Relaxed structures from a DFT study of Sn on Hf's site next to a vacancy of O in HfO2 (P21/c)

They can include metastable forms and reference structures, such as a clean host or a free molecule. Learned potentials proposed many of the starting structures, and made any amorphous part.

A periodic cell (Hf47O95Sn, charge +2), relaxed in HSE06:
143
Lattice="-4.2463 10.3485 -5.2284 4.2463 10.3485 5.2284 11.134 -5.1742 -5.2284" pbc="T T T"
Hf 7.761 7.651 -9.072
O 6.61 6.465 -7.811
O 6.725 9.093 -7.756
O 6.617 3.912 -7.704
O 3.464 6.838 -7.071
O 8.5 1.749 -7.017
Hf 5.055 2.758 -6.756
Hf 0.007 7.996 -6.751
Hf 5.132 7.982 -6.743
Hf 7.324 0.213 -6.314
Hf 2.219 5.385 -6.324
Hf 2.219 10.558 -6.318
Hf 7.357 10.553 -6.326
Sn 7.226 5.217 -6.219
O 9.077 4.425 -6.134
O 9.046 -0.862 -6.036
O 3.912 4.258 -5.995
O 9.032 9.331 -5.992
O -1.201 9.486 -6.006
O 3.939 9.454 -6.033
O 10.901 1.345 -5.353
O 10.914 6.552 -5.354
O 5.784 11.67 -5.36
O 10.877 -3.826 -5.331
O 5.756 1.328 -5.333
O 0.651 6.509 -5.349
O 5.725 6.454 -5.338
O 0.651 11.672 -5.331
O 10.901 11.679 -5.341
O 6.233 3.824 -5.084
O 1.122 9.028 -5.119
O 6.245 8.999 -5.126
O 8.16 6.224 -4.679
O 8.104 11.223 -4.465
O 8.073 0.877 -4.421
O 2.946 6.059 -4.434
O 2.975 11.228 -4.443
O -2.177 11.259 -4.371
Hf 9.779 -0.187 -4.152
Hf 9.805 4.998 -4.165
Hf 4.622 4.96 -4.107
Hf -0.46 10.148 -4.136
Hf 4.678 10.128 -4.142
Hf 9.792 10.124 -4.13
Hf 9.804 15.283 -4.15
Hf 6.891 2.36 -3.672
Hf 12.018 2.377 -3.703
Hf 12.043 7.545 -3.687
Hf 1.77 7.563 -3.709
Hf 6.896 7.555 -3.706
Hf 1.804 12.71 -3.718
Hf 6.888 12.706 -3.722
Hf 12.028 12.716 -3.691
O 8.675 -1.746 -3.418
O 3.459 3.472 -3.368
O 8.585 3.537 -3.439
O -1.641 8.636 -3.425
O 3.487 8.646 -3.406
O 8.589 8.67 -3.372
O 3.487 13.824 -3.406
O 8.604 13.803 -3.418
O -1.658 13.735 -3.271
O 5.324 1.248 -2.711
O 10.452 1.264 -2.738
O 5.332 6.433 -2.724
O 10.453 6.425 -2.747
O 0.196 6.457 -2.731
O 0.176 11.642 -2.709
O 5.317 11.599 -2.737
O 10.451 11.591 -2.725
O 5.353 16.785 -2.728
O 5.833 -1.264 -2.503
O 0.674 3.935 -2.511
O 5.785 3.909 -2.48
O 10.936 3.916 -2.506
O 0.678 9.112 -2.508
O 5.808 9.08 -2.503
O 10.925 9.081 -2.502
O 0.72 14.309 -2.484
O 5.81 14.259 -2.507
O 7.691 6.8 -1.897
O 7.635 12.011 -1.852
O 2.503 1.698 -1.801
O 7.662 1.704 -1.827
O 12.792 1.67 -1.837
O 2.53 6.869 -1.827
O 12.771 6.876 -1.824
O 2.506 12.067 -1.818
O 2.54 17.257 -1.82
Hf -0.911 2.813 -1.557
Hf -0.903 7.987 -1.552
Hf 4.22 2.789 -1.506
Hf 9.367 2.812 -1.536
Hf 4.233 7.969 -1.527
Hf 9.356 7.97 -1.526
Hf -0.676 13.249 -1.478
Hf 4.241 13.152 -1.526
Hf 1.33 0.206 -1.075
Hf 1.332 5.41 -1.104
Hf 6.462 5.377 -1.084
Hf 11.592 5.379 -1.086
Hf 6.448 10.546 -1.08
Hf 1.349 10.559 -1.089
Hf 1.387 15.797 -1.069
O 8.164 4.272 -0.779
O 13.308 4.276 -0.767
O 8.15 9.426 -0.77
O 3.038 9.456 -0.79
O 3.063 14.657 -0.793
O 3.001 4.244 -0.73
O 4.871 6.478 -0.106
O 10.045 6.497 -0.115
O 4.88 11.667 -0.115
O 5.346 3.84 0.137
O 10.493 3.842 0.106
O 0.217 3.868 0.066
O 0.18 9.04 0.106
O 5.356 9.004 0.116
O 10.497 9.017 0.114
O 0.288 14.232 0.121
O 5.372 14.184 0.109
O 0.24 19.37 0.136
O 2.066 6.033 0.805
O 7.226 6.084 0.774
O 12.379 6.06 0.797
O 2.068 11.214 0.8
O 7.212 11.241 0.785
O 2.095 16.421 0.811
Hf 3.783 4.968 1.091
Hf 8.926 4.961 1.086
Hf 3.788 10.131 1.094
Hf 8.917 10.128 1.088
Hf 3.817 15.315 1.083
Hf 11.165 7.543 1.524
Hf 6.029 7.554 1.526
Hf 6.012 12.711 1.531
O 2.595 8.64 1.826
O 7.732 8.661 1.842
O 2.609 13.82 1.809
O 4.461 6.439 2.5
O 4.438 11.607 2.506
O 4.919 9.097 2.741
Hf 3.357 7.963 3.697

A periodic cell (Hf47O95Sn), relaxed in HSE06:
143
Lattice="-4.2463 10.3485 -5.2284 4.2463 10.3485 5.2284 11.134 -5.1742 -5.2284" pbc="T T T"
Hf 7.773 7.527 -8.926
O 6.145 6.513 -8.084
O 6.631 3.909 -7.771
O 6.69 9.111 -7.73
O 8.501 1.797 -6.973
O 3.413 6.872 -7.04
O 8.49 6.944 -7.03
Hf 5.112 2.812 -6.756
Hf 5.185 7.895 -6.763
Hf -0.013 7.968 -6.755
Hf 7.338 0.212 -6.305
Hf 2.222 5.386 -6.316
Hf 2.245 10.54 -6.309
Hf 7.34 10.558 -6.318
Sn 7.696 5.166 -6.211
O 9.072 -0.86 -6.042
O 3.913 4.281 -6.02
O -1.205 9.446 -6.003
O 3.948 9.442 -6.029
O 9.067 9.495 -6.017
O 10.915 -3.859 -5.388
O 5.906 6.419 -5.377
O 5.769 11.673 -5.355
O 5.762 1.293 -5.346
O 10.923 1.304 -5.347
O 0.646 6.499 -5.329
O 10.853 6.487 -5.329
O 0.651 11.669 -5.339
O 10.891 11.692 -5.34
O 6.204 3.751 -5.091
O 1.124 9.01 -5.117
O 6.256 8.993 -5.116
O 8.08 0.852 -4.418
O 2.988 6.063 -4.447
O -2.157 11.228 -4.439
O 2.962 11.212 -4.426
O 8.086 11.233 -4.436
Hf 4.717 4.955 -4.169
O 8.171 6.074 -4.228
Hf 4.684 10.121 -4.157
Hf 9.795 -0.237 -4.132
Hf -0.447 10.141 -4.149
Hf 9.798 10.138 -4.132
Hf 9.809 15.325 -4.124
Hf 9.845 5.013 -4.012
Hf 6.901 2.348 -3.701
Hf 12.017 2.357 -3.707
Hf 1.807 7.545 -3.716
Hf 6.91 7.538 -3.702
Hf 12.037 7.567 -3.686
Hf 1.775 12.717 -3.703
Hf 6.902 12.724 -3.701
Hf 11.999 12.756 -3.692
O 8.645 3.446 -3.473
O 8.61 -1.706 -3.407
O 3.497 3.477 -3.402
O 3.492 8.639 -3.408
O 8.617 8.661 -3.386
O -1.634 13.822 -3.401
O 3.49 13.802 -3.421
O 8.585 13.831 -3.407
O -1.668 8.695 -3.331
O 5.337 1.25 -2.723
O 10.452 1.266 -2.741
O 5.328 6.435 -2.742
O 10.487 6.443 -2.674
O 0.18 6.451 -2.719
O 0.194 11.602 -2.72
O 5.323 11.606 -2.735
O 10.476 11.599 -2.725
O 5.327 16.776 -2.716
O 5.8 -1.262 -2.496
O 0.684 3.937 -2.509
O 5.821 3.92 -2.495
O 10.948 3.929 -2.494
O 0.691 9.087 -2.511
O 5.798 9.097 -2.499
O 10.939 9.09 -2.488
O 0.685 14.27 -2.493
O 5.796 14.268 -2.502
O 2.531 1.703 -1.825
O 7.652 1.715 -1.804
O 12.761 1.708 -1.838
O 2.514 6.87 -1.827
O 7.613 6.933 -1.756
O 12.79 6.891 -1.809
O 7.644 12.048 -1.824
O 2.508 12.054 -1.811
O 2.513 17.23 -1.811
Hf -0.83 7.876 -1.585
Hf -0.876 2.8 -1.528
Hf 4.25 2.797 -1.533
Hf 9.361 2.794 -1.531
Hf 4.236 7.974 -1.527
Hf 9.346 7.991 -1.501
Hf 4.234 13.147 -1.535
Hf -0.919 13.156 -1.526
Hf 1.338 0.214 -1.098
Hf 1.363 5.36 -1.071
Hf 6.463 5.395 -1.089
Hf 11.605 5.4 -1.051
Hf 1.317 10.573 -1.095
Hf 6.456 10.567 -1.094
Hf 1.323 15.745 -1.077
O 3.057 4.278 -0.779
O 8.191 4.315 -0.824
O 13.302 4.293 -0.792
O 3.01 9.449 -0.791
O 8.169 9.479 -0.78
O 3.042 14.648 -0.794
O 4.886 6.502 -0.117
O 10.005 6.509 -0.095
O 4.878 11.674 -0.126
O 0.037 9.011 0.041
O 0.24 3.829 0.112
O 5.373 3.837 0.117
O 10.485 3.838 0.109
O 5.346 9.016 0.112
O 10.493 9.016 0.119
O 0.239 14.191 0.126
O 5.361 14.187 0.107
O 0.248 19.369 0.105
O 7.193 6.033 0.815
O 2.09 6.054 0.802
O 12.318 6.051 0.802
O 2.038 11.208 0.798
O 7.201 11.23 0.794
O 2.077 16.42 0.825
Hf 3.806 4.949 1.101
Hf 8.921 4.963 1.086
Hf 3.783 10.136 1.081
Hf 8.918 10.137 1.091
Hf 3.787 15.304 1.069
Hf 6.018 7.543 1.527
Hf 11.153 7.552 1.546
Hf 6.036 12.727 1.522
O 7.725 8.64 1.825
O 2.575 8.651 1.808
O 2.618 13.805 1.806
O 4.445 6.434 2.503
O 4.456 11.614 2.477
O 4.904 9.094 2.718
Hf 3.343 7.982 3.698

A periodic cell (Hf47O95Sn), relaxed in HSE06:
143
Lattice="-4.2463 10.3485 -5.2284 4.2463 10.3485 5.2284 11.134 -5.1742 -5.2284" pbc="T T T"
Hf 7.75 7.513 -8.922
O 6.109 6.535 -8.085
O 6.686 3.955 -7.751
O 6.693 9.105 -7.728
O 8.507 1.792 -6.988
O 8.492 6.832 -7.048
O 3.39 6.886 -7.036
Hf 5.122 2.833 -6.754
Hf -0.015 7.967 -6.758
Hf 5.172 7.899 -6.743
Hf 7.336 0.222 -6.304
Sn 7.897 4.975 -6.277
Hf 2.22 5.39 -6.312
Hf 2.245 10.546 -6.311
Hf 7.333 10.555 -6.316
O 9.066 -0.855 -6.044
O 3.925 4.291 -6.017
O -1.206 9.445 -6.008
O 3.949 9.453 -6.022
O 9.056 9.471 -6.019
O 10.913 -3.86 -5.386
O 5.762 1.33 -5.342
O 10.923 1.308 -5.346
O 0.638 6.5 -5.333
O 5.711 6.544 -5.265
O 10.854 6.481 -5.331
O 0.652 11.67 -5.343
O 5.774 11.686 -5.349
O 10.893 11.682 -5.344
O 6.277 3.818 -5.129
O 1.123 9.011 -5.114
O 6.28 9.035 -5.113
O 8.084 0.873 -4.427
O 2.951 6.035 -4.421
O 8.128 6.027 -4.356
O -2.162 11.224 -4.447
O 2.967 11.22 -4.428
O 8.096 11.239 -4.435
Hf 4.725 4.991 -4.175
Hf -0.446 10.142 -4.155
Hf 4.688 10.121 -4.153
Hf 9.79 -0.237 -4.129
Hf 9.794 10.132 -4.136
Hf 9.81 15.345 -4.126
Hf 9.852 5.015 -4.009
Hf 6.903 2.367 -3.703
Hf 12.021 2.356 -3.701
Hf 1.803 7.545 -3.71
Hf 6.892 7.52 -3.727
Hf 12.039 7.571 -3.689
Hf 1.777 12.716 -3.705
Hf 6.915 12.728 -3.698
Hf 12.011 12.74 -3.71
O 8.65 3.456 -3.466
O 8.589 -1.685 -3.408
O 3.504 3.472 -3.409
O 3.492 8.637 -3.404
O 8.622 8.636 -3.41
O -1.656 13.806 -3.386
O 3.486 13.813 -3.415
O 8.623 13.829 -3.404
O -1.66 8.686 -3.346
O 5.34 1.253 -2.728
O 10.452 1.264 -2.737
O 0.179 6.45 -2.719
O 5.325 6.427 -2.692
O 10.48 6.447 -2.684
O 0.198 11.598 -2.724
O 5.336 11.609 -2.737
O 10.479 11.616 -2.73
O 5.319 16.777 -2.72
O 5.794 -1.257 -2.495
O 0.684 3.936 -2.509
O 5.828 3.919 -2.509
O 10.949 3.931 -2.484
O 0.686 9.087 -2.501
O 5.801 9.089 -2.502
O 10.933 9.099 -2.491
O 0.669 14.256 -2.492
O 5.804 14.269 -2.501
O 2.534 1.699 -1.83
O 7.655 1.717 -1.815
O 12.764 1.71 -1.831
O 2.507 6.877 -1.813
O 7.641 6.891 -1.807
O 12.784 6.898 -1.808
O 2.513 12.052 -1.815
O 7.655 12.06 -1.819
O 2.511 17.224 -1.816
Hf -0.827 7.885 -1.572
Hf -0.879 2.806 -1.53
Hf 4.249 2.8 -1.544
Hf 9.364 2.796 -1.525
Hf 4.237 7.971 -1.521
Hf 9.341 7.992 -1.514
Hf -0.934 13.136 -1.528
Hf 4.237 13.149 -1.536
Hf 1.339 0.214 -1.101
Hf 1.359 5.361 -1.071
Hf 6.46 5.393 -1.085
Hf 1.324 10.572 -1.094
Hf 6.457 10.57 -1.099
Hf 1.32 15.735 -1.084
Hf 11.605 5.404 -1.049
O 3.052 4.273 -0.776
O 8.19 4.305 -0.815
O 13.304 4.303 -0.793
O 3.014 9.454 -0.788
O 8.166 9.476 -0.791
O 3.04 14.642 -0.793
O 4.881 6.501 -0.099
O 10.006 6.519 -0.101
O 4.879 11.673 -0.129
O 0.23 3.825 0.112
O 5.37 3.838 0.116
O 10.494 3.847 0.117
O 0.062 9.012 0.067
O 5.35 9.017 0.111
O 10.488 9.033 0.117
O 0.235 14.184 0.12
O 5.358 14.185 0.105
O 0.243 19.364 0.108
O 2.083 6.043 0.81
O 7.203 6.05 0.801
O 12.313 6.054 0.805
O 2.043 11.215 0.799
O 7.201 11.229 0.788
O 2.079 16.415 0.816
Hf 3.795 4.939 1.106
Hf 8.924 4.966 1.086
Hf 3.787 10.138 1.081
Hf 8.915 10.14 1.091
Hf 3.794 15.305 1.068
Hf 6.013 7.541 1.529
Hf 11.148 7.562 1.546
Hf 6.042 12.73 1.52
O 2.58 8.649 1.81
O 7.722 8.645 1.823
O 2.616 13.812 1.808
O 4.442 6.425 2.506
O 4.456 11.615 2.479
O 4.905 9.092 2.719
Hf 3.341 7.983 3.702

A periodic cell (Hf47O95Sn, charge -1, net moment 1 μB), relaxed in HSE06:
143
Lattice="-4.2463 10.3485 -5.2284 4.2463 10.3485 5.2284 11.134 -5.1742 -5.2284" pbc="T T T"
Hf 7.771 7.532 -8.915
O 6.125 6.53 -8.091
O 6.584 3.797 -7.875
O 6.695 9.109 -7.73
O 8.564 6.956 -7.065
O 8.501 1.791 -6.984
O 3.389 6.884 -7.035
Hf 5.108 2.824 -6.759
Hf -0.01 7.974 -6.756
Hf 5.175 7.892 -6.743
Hf 7.336 0.211 -6.314
Sn 7.891 5.105 -6.29
Hf 2.213 5.388 -6.312
Hf 2.245 10.545 -6.312
Hf 7.341 10.559 -6.317
O 9.07 -0.867 -6.041
O 3.899 4.293 -6.022
O 3.95 9.449 -6.024
O -1.196 9.456 -6.01
O 9.082 9.508 -6.033
O 10.919 -3.856 -5.389
O 5.76 1.279 -5.359
O 5.766 11.681 -5.354
O 10.912 1.316 -5.343
O 0.626 6.505 -5.337
O 10.889 6.507 -5.326
O 0.656 11.672 -5.346
O 10.896 11.696 -5.34
O 5.643 6.586 -5.21
O 6.152 3.733 -5.075
O 1.124 9.011 -5.11
O 6.297 9.042 -5.117
O 8.081 0.864 -4.428
O 2.92 6.023 -4.413
O -2.157 11.228 -4.44
O 2.967 11.213 -4.427
O 8.095 11.246 -4.437
O 8.157 6.05 -4.339
Hf 4.712 4.975 -4.173
Hf 4.689 10.112 -4.159
Hf 9.789 -0.236 -4.129
Hf -0.45 10.141 -4.147
Hf 9.793 10.127 -4.134
Hf 9.812 15.316 -4.121
Hf 9.86 4.995 -4.028
Hf 6.889 2.358 -3.712
Hf 12.025 2.359 -3.7
Hf 1.792 7.54 -3.706
Hf 6.885 7.516 -3.72
Hf 12.04 7.565 -3.689
Hf 1.779 12.715 -3.711
Hf 6.896 12.724 -3.699
Hf 11.992 12.742 -3.705
O 8.645 3.451 -3.467
O 8.59 -1.687 -3.406
O 3.487 3.472 -3.397
O 3.489 8.632 -3.408
O 8.618 8.642 -3.407
O -1.665 8.684 -3.351
O -1.625 13.839 -3.417
O 3.489 13.803 -3.423
O 8.521 13.874 -3.392
O 5.334 1.252 -2.732
O 10.454 1.263 -2.736
O 5.323 6.416 -2.672
O 10.486 6.439 -2.685
O 0.178 6.451 -2.716
O 0.208 11.607 -2.729
O 5.319 11.597 -2.734
O 10.473 11.558 -2.726
O 5.319 16.779 -2.723
O 5.798 -1.255 -2.496
O 0.684 3.934 -2.503
O 5.823 3.915 -2.488
O 10.953 3.919 -2.48
O 0.678 9.094 -2.496
O 5.801 9.083 -2.508
O 10.943 9.07 -2.489
O 0.702 14.279 -2.502
O 5.782 14.268 -2.497
O 2.531 1.704 -1.824
O 7.65 1.713 -1.808
O 12.771 1.716 -1.831
O 2.504 6.887 -1.81
O 7.639 6.889 -1.802
O 12.794 6.882 -1.813
O 7.643 12.043 -1.825
O 2.51 12.058 -1.814
O 2.514 17.237 -1.811
Hf -0.875 2.8 -1.526
Hf 4.244 2.806 -1.539
Hf 9.359 2.795 -1.53
Hf -0.85 7.922 -1.546
Hf 4.236 7.969 -1.526
Hf 9.346 7.98 -1.519
Hf 4.233 13.147 -1.533
Hf -0.888 13.176 -1.537
Hf 1.337 0.214 -1.099
Hf 1.349 5.372 -1.074
Hf 6.456 5.39 -1.084
Hf 11.605 5.398 -1.051
Hf 1.325 10.575 -1.09
Hf 6.457 10.563 -1.099
Hf 1.332 15.747 -1.074
O 3.058 4.296 -0.79
O 8.184 4.304 -0.816
O 13.302 4.289 -0.785
O 3.026 9.463 -0.796
O 8.162 9.461 -0.79
O 3.046 14.647 -0.799
O 4.885 6.51 -0.096
O 10.002 6.505 -0.104
O 4.884 11.672 -0.129
O 0.238 3.836 0.114
O 5.369 3.84 0.116
O 10.479 3.843 0.111
O 0.13 9.007 0.088
O 5.356 9.015 0.105
O 10.489 9.011 0.114
O 0.251 14.202 0.126
O 5.353 14.181 0.11
O 0.264 19.373 0.072
O 7.199 6.044 0.808
O 2.087 6.058 0.8
O 12.317 6.06 0.797
O 2.061 11.215 0.799
O 7.203 11.226 0.788
O 2.081 16.399 0.819
Hf 3.806 4.96 1.095
Hf 8.921 4.963 1.085
Hf 3.793 10.138 1.077
Hf 8.923 10.136 1.081
Hf 3.793 15.308 1.077
Hf 6.018 7.547 1.529
Hf 11.154 7.553 1.543
Hf 6.041 12.728 1.523
O 7.728 8.642 1.821
O 2.591 8.652 1.81
O 2.623 13.805 1.808
O 4.446 6.437 2.509
O 4.46 11.613 2.478
O 4.918 9.098 2.705
Hf 3.352 7.985 3.696

A periodic cell (Hf47O95Sn, charge +2), relaxed in DD-r2SCAN (22% exact exchange):
143
Lattice="-4.2408 10.328 -5.2028 4.2408 10.328 5.2028 11.0645 -5.164 -5.2028" pbc="T T T"
Hf 7.693 7.636 -9.028
O 6.544 6.452 -7.767
O 6.568 3.909 -7.67
O 6.674 9.076 -7.721
O 8.419 1.768 -6.962
O 3.409 6.845 -7.018
Hf 5.013 2.751 -6.721
Hf -0.015 7.976 -6.717
Hf 5.087 7.962 -6.71
Hf 7.266 0.21 -6.282
Hf 2.185 5.37 -6.292
Hf 2.187 10.534 -6.287
Hf 7.297 10.529 -6.293
Sn 7.174 5.207 -6.192
O 9.023 4.437 -6.126
O 8.996 -0.839 -6.024
O 3.887 4.269 -5.982
O 8.973 9.321 -5.973
O -1.202 9.486 -5.993
O 3.915 9.455 -6.022
O 10.799 -3.818 -5.299
O 5.704 1.327 -5.3
O 10.822 1.344 -5.321
O 5.678 6.44 -5.309
O 0.623 6.498 -5.316
O 10.84 6.54 -5.322
O 5.731 11.649 -5.328
O 0.624 11.651 -5.3
O 10.821 11.656 -5.309
O 6.194 3.816 -5.065
O 1.106 9.008 -5.097
O 6.203 8.978 -5.104
O 8.099 6.203 -4.65
O 8.004 0.854 -4.379
O 2.902 6.026 -4.393
O 2.931 11.186 -4.403
O 8.036 11.184 -4.427
O -2.194 11.22 -4.333
Hf 9.719 -0.184 -4.13
Hf 4.588 4.952 -4.087
Hf 9.746 4.992 -4.146
Hf -0.472 10.13 -4.114
Hf 4.643 10.111 -4.121
Hf 9.732 10.106 -4.107
Hf 9.744 15.258 -4.126
Hf 6.842 2.358 -3.655
Hf 11.945 2.375 -3.686
Hf 6.848 7.543 -3.687
Hf 11.969 7.533 -3.669
Hf 1.747 7.551 -3.69
Hf 1.781 12.688 -3.699
Hf 6.84 12.685 -3.702
Hf 11.953 12.694 -3.672
O 8.638 -1.767 -3.42
O 3.446 3.443 -3.37
O 8.541 3.517 -3.438
O -1.632 8.598 -3.425
O 3.472 8.609 -3.407
O 8.546 8.637 -3.366
O 3.472 13.778 -3.404
O 8.564 13.757 -3.417
O -1.654 13.696 -3.268
O 5.282 1.243 -2.692
O 10.383 1.259 -2.719
O 0.177 6.442 -2.711
O 5.289 6.417 -2.706
O 10.385 6.41 -2.728
O 0.162 11.614 -2.693
O 5.275 11.574 -2.718
O 10.383 11.566 -2.705
O 5.309 16.75 -2.709
O 5.801 -1.26 -2.494
O 0.667 3.929 -2.503
O 5.753 3.903 -2.472
O 10.879 3.91 -2.498
O 0.671 9.095 -2.499
O 5.776 9.064 -2.494
O 10.869 9.064 -2.493
O 5.779 14.233 -2.498
O 0.711 14.278 -2.475
O 7.634 6.8 -1.872
O 2.468 1.715 -1.773
O 7.603 1.72 -1.802
O 12.709 1.683 -1.811
O 2.495 6.876 -1.799
O 12.686 6.882 -1.795
O 7.578 12.006 -1.824
O 2.472 12.063 -1.79
O 2.503 17.243 -1.79
Hf -0.913 2.804 -1.548
Hf 4.194 2.779 -1.498
Hf 9.315 2.803 -1.527
Hf 4.208 7.95 -1.518
Hf -0.906 7.969 -1.542
Hf 9.306 7.951 -1.517
Hf 4.214 13.122 -1.516
Hf -0.68 13.217 -1.472
Hf 1.316 0.201 -1.07
Hf 1.317 5.396 -1.099
Hf 6.422 5.362 -1.076
Hf 11.528 5.364 -1.08
Hf 1.336 10.534 -1.084
Hf 6.409 10.522 -1.074
Hf 1.372 15.761 -1.063
O 8.132 4.28 -0.789
O 13.252 4.287 -0.78
O 8.118 9.425 -0.779
O 3.034 9.458 -0.804
O 3.057 14.648 -0.806
O 2.995 4.255 -0.743
O 4.839 6.468 -0.1
O 9.987 6.485 -0.109
O 4.847 11.646 -0.108
O 5.324 3.83 0.133
O 10.446 3.832 0.101
O 0.219 3.858 0.061
O 0.183 9.02 0.101
O 5.334 8.983 0.113
O 10.45 8.997 0.11
O 0.288 14.201 0.116
O 5.349 14.154 0.105
O 0.243 19.329 0.132
O 2.04 6.002 0.818
O 12.302 6.027 0.813
O 7.176 6.052 0.79
O 2.044 11.17 0.816
O 7.162 11.198 0.801
O 2.068 16.366 0.827
Hf 3.765 4.96 1.087
Hf 8.885 4.954 1.083
Hf 3.772 10.113 1.09
Hf 8.876 10.11 1.086
Hf 3.799 15.288 1.079
Hf 5.999 7.542 1.521
Hf 11.111 7.531 1.516
Hf 5.982 12.689 1.524
O 2.599 8.602 1.8
O 7.71 8.623 1.818
O 2.614 13.771 1.783
O 4.437 6.421 2.494
O 4.415 11.58 2.501
O 4.906 9.08 2.724
Hf 3.349 7.944 3.681

A periodic cell (Hf47O95Sn), relaxed in DD-r2SCAN (22% exact exchange):
143
Lattice="-4.2408 10.328 -5.2028 4.2408 10.328 5.2028 11.0645 -5.164 -5.2028" pbc="T T T"
Hf 7.701 7.513 -8.881
O 6.078 6.505 -8.043
O 6.595 3.927 -7.723
O 6.641 9.095 -7.697
O 3.359 6.883 -6.988
O 8.405 6.927 -6.973
O 8.424 1.812 -6.925
Hf 5.072 2.809 -6.723
Hf 5.14 7.878 -6.727
Hf -0.033 7.951 -6.722
Hf 7.281 0.213 -6.274
Hf 2.191 5.375 -6.285
Hf 2.213 10.518 -6.279
Hf 7.282 10.535 -6.287
Sn 7.669 5.122 -6.183
O 9.023 -0.834 -6.032
O 3.894 4.296 -6.009
O 3.924 9.446 -6.015
O -1.202 9.451 -5.995
O 9.016 9.493 -6.007
O 10.839 -3.848 -5.358
O 5.712 1.305 -5.313
O 10.843 1.309 -5.315
O 5.845 6.417 -5.345
O 0.62 6.49 -5.298
O 10.775 6.477 -5.298
O 0.625 11.652 -5.309
O 5.72 11.655 -5.321
O 10.815 11.669 -5.31
O 6.19 3.762 -5.081
O 1.108 8.992 -5.095
O 6.217 8.977 -5.096
O 8.014 0.836 -4.38
O 2.945 6.033 -4.405
O -2.176 11.187 -4.401
O 2.92 11.174 -4.386
O 8.018 11.188 -4.393
Hf 4.688 4.957 -4.154
O 8.086 6.019 -4.201
Hf 9.736 -0.231 -4.111
Hf -0.456 10.126 -4.129
Hf 4.65 10.106 -4.135
Hf 9.739 10.121 -4.113
Hf 9.751 15.304 -4.105
Hf 9.786 5.002 -3.993
Hf 6.857 2.352 -3.682
Hf 11.946 2.358 -3.689
Hf 1.781 7.534 -3.695
Hf 6.862 7.524 -3.692
Hf 11.963 7.556 -3.669
Hf 1.753 12.697 -3.685
Hf 6.858 12.703 -3.682
Hf 11.93 12.732 -3.678
O 8.61 3.417 -3.467
O 8.567 -1.716 -3.409
O 3.487 3.452 -3.408
O 3.477 8.605 -3.407
O 8.583 8.613 -3.397
O -1.629 13.772 -3.397
O 3.475 13.759 -3.421
O 8.56 13.779 -3.412
O -1.654 8.653 -3.342
O 5.297 1.248 -2.705
O 10.387 1.262 -2.72
O 0.163 6.438 -2.699
O 5.287 6.423 -2.723
O 10.418 6.431 -2.659
O 0.177 11.578 -2.702
O 5.284 11.583 -2.717
O 10.409 11.583 -2.708
O 5.286 16.742 -2.698
O 5.768 -1.255 -2.488
O 0.679 3.933 -2.502
O 5.793 3.917 -2.493
O 10.894 3.924 -2.483
O 0.68 9.074 -2.498
O 5.77 9.081 -2.494
O 10.882 9.08 -2.482
O 0.676 14.242 -2.486
O 5.769 14.243 -2.495
O 2.499 1.722 -1.801
O 7.595 1.733 -1.778
O 12.679 1.727 -1.808
O 2.482 6.878 -1.798
O 12.705 6.902 -1.782
O 2.476 12.052 -1.785
O 7.588 12.051 -1.795
O 2.48 17.216 -1.787
O 7.558 6.938 -1.736
Hf -0.841 7.872 -1.567
Hf -0.877 2.795 -1.522
Hf 4.225 2.792 -1.528
Hf 9.313 2.786 -1.521
Hf 4.213 7.957 -1.52
Hf 9.296 7.973 -1.496
Hf -0.924 13.123 -1.518
Hf 4.21 13.121 -1.527
Hf 1.326 0.213 -1.095
Hf 1.346 5.352 -1.067
Hf 6.428 5.383 -1.086
Hf 1.306 10.55 -1.088
Hf 6.419 10.546 -1.09
Hf 1.31 15.709 -1.075
Hf 11.543 5.388 -1.046
O 3.05 4.291 -0.793
O 8.163 4.328 -0.837
O 13.25 4.309 -0.809
O 3.008 9.454 -0.804
O 8.143 9.486 -0.8
O 3.037 14.64 -0.807
O 4.854 6.492 -0.111
O 9.949 6.503 -0.091
O 4.847 11.656 -0.121
O 0.059 8.996 0.047
O 0.242 3.821 0.107
O 5.352 3.83 0.11
O 10.441 3.832 0.106
O 5.328 8.999 0.105
O 10.447 9.002 0.113
O 0.242 14.16 0.118
O 5.341 14.16 0.102
O 0.251 19.328 0.101
O 2.064 6.022 0.817
O 7.147 6.005 0.825
O 12.243 6.019 0.817
O 2.016 11.168 0.813
O 7.153 11.188 0.808
O 2.054 16.369 0.837
Hf 3.788 4.942 1.095
Hf 8.882 4.959 1.081
Hf 3.77 10.121 1.076
Hf 8.878 10.123 1.085
Hf 3.773 15.28 1.067
Hf 5.99 7.532 1.518
Hf 11.101 7.544 1.538
Hf 6.01 12.708 1.513
O 2.584 8.614 1.782
O 7.707 8.604 1.795
O 2.623 13.76 1.779
O 4.422 6.419 2.495
O 4.435 11.591 2.47
O 4.896 9.079 2.7
Hf 3.338 7.964 3.681
